Relaxed surfaces of Hf5TiN6 (C2/m)

Miller indices refer to the conventional cell with roughly a = 5.5 Å, b = 9.6 Å, c = 5.5 Å, beta = 109.3°. A slab's termination, or an adsorbate's site, needn't be the most stable one. Unless it was free, the lattice is the bulk crystal's, which may come from another functional.

A (10-1) slab (25 Hf, 30 N and 5 Ti atoms), relaxed in r2SCAN:
60
Lattice="6.3489 0 0 0 9.5201 0 0 0 23.9898" pbc="T T F"
N 0.005 0 7.417
N 3.168 0 7.419
N 0 3.18 7.447
N 3.175 3.179 7.448
N 0 6.341 7.447
N 3.175 6.341 7.448
Hf 1.576 1.578 7.618
Hf 4.772 1.603 7.614
Hf 1.591 4.76 7.594
Hf 1.576 7.942 7.618
Hf 4.772 7.917 7.614
Ti 4.756 4.76 7.712
Hf 3.191 0 9.737
Ti 6.322 0 9.724
Hf 3.188 3.203 9.75
Hf 6.34 3.184 9.75
N 1.586 4.76 9.75
Hf 3.188 6.317 9.75
Hf 6.34 6.336 9.75
N 1.575 1.579 9.754
N 4.775 1.583 9.755
N 4.77 4.76 9.801
N 1.575 7.941 9.754
N 4.775 7.937 9.755
N 0.009 0 11.977
N 3.171 0 12.013
Hf 1.59 1.579 11.995
Hf 4.765 1.557 11.995
N 0.017 3.173 11.996
N 3.163 3.173 11.994
Ti 1.59 4.76 11.995
Hf 4.765 4.76 11.995
N 0.017 6.347 11.996
N 3.163 6.347 11.994
Hf 1.59 7.941 11.995
Hf 4.765 7.963 11.995
N 1.605 1.579 14.236
N 4.754 1.583 14.234
Hf 3.189 3.184 14.24
Hf 6.341 3.203 14.24
N 1.595 4.76 14.24
N 4.76 4.76 14.189
Hf 3.189 6.336 14.24
Hf 6.341 6.317 14.24
N 1.605 7.941 14.236
N 4.754 7.937 14.234
Ti 3.208 0 14.266
Hf 6.339 0 14.253
Ti 4.773 4.76 16.278
Hf 1.604 1.578 16.372
Hf 4.758 1.603 16.376
Hf 1.589 4.76 16.395
Hf 1.604 7.942 16.372
Hf 4.758 7.917 16.376
N 0.005 3.179 16.541
N 3.181 3.18 16.543
N 0.005 6.341 16.541
N 3.181 6.341 16.543
N 0.013 0 16.57
N 3.176 0 16.572

A (131) slab (25 Hf, 30 N and 5 Ti atoms), relaxed in r2SCAN:
60
Lattice="7.0959 0 0 2.8329 8.5122 0 0 0 24.0129" pbc="T T F"
N 5.671 2.833 7.437
N 8.512 4.259 7.415
N 4.254 5.673 7.446
N 2.838 1.42 7.451
N 7.092 7.093 7.457
N 9.924 8.51 7.456
Hf 4.926 0.683 7.609
Hf 0.723 2.107 7.613
Hf 3.528 3.559 7.62
Hf 6.389 4.998 7.619
Hf 2.156 6.388 7.623
Ti 4.955 7.787 7.732
Ti 1.414 4.243 9.727
Hf 4.253 5.696 9.745
N 4.966 0.707 9.764
Hf 2.823 1.406 9.76
N 7.804 2.14 9.75
Hf 5.687 2.84 9.762
N 3.531 3.55 9.756
N 6.404 4.961 9.762
N 9.209 6.372 9.766
Hf 7.078 7.094 9.768
N 4.964 7.804 9.827
Hf 2.847 8.51 9.762
Ti 4.966 0.71 12.006
N 2.85 1.423 12.005
Hf 7.786 2.138 11.981
N 5.664 2.83 12.001
Hf 3.55 3.549 12.004
N 1.423 4.262 11.989
Hf 6.383 4.966 12.006
N 4.246 5.671 12.024
Hf 9.216 6.384 12.009
N 7.101 7.103 12.012
Hf 4.98 7.795 12.032
N 9.916 8.51 12.008
N 4.966 0.713 14.249
N 7.801 2.128 14.186
Hf 5.688 2.839 14.245
N 3.556 3.56 14.247
Hf 0.013 0.015 14.253
Hf 2.822 1.422 14.251
Hf 1.416 4.237 14.268
N 6.361 4.972 14.251
Ti 4.256 5.69 14.286
N 2.139 6.383 14.257
Hf 7.078 7.093 14.251
N 4.962 7.793 14.263
Ti 0.714 2.146 16.281
Hf 5.007 0.737 16.403
Hf 3.513 3.544 16.39
Hf 6.376 4.935 16.394
Hf 2.141 6.373 16.393
Hf 4.946 7.825 16.4
N 7.094 0 16.561
N 2.841 1.423 16.557
N 5.673 2.84 16.556
N 8.511 4.26 16.567
N 4.253 5.674 16.598
N 7.094 7.1 16.576
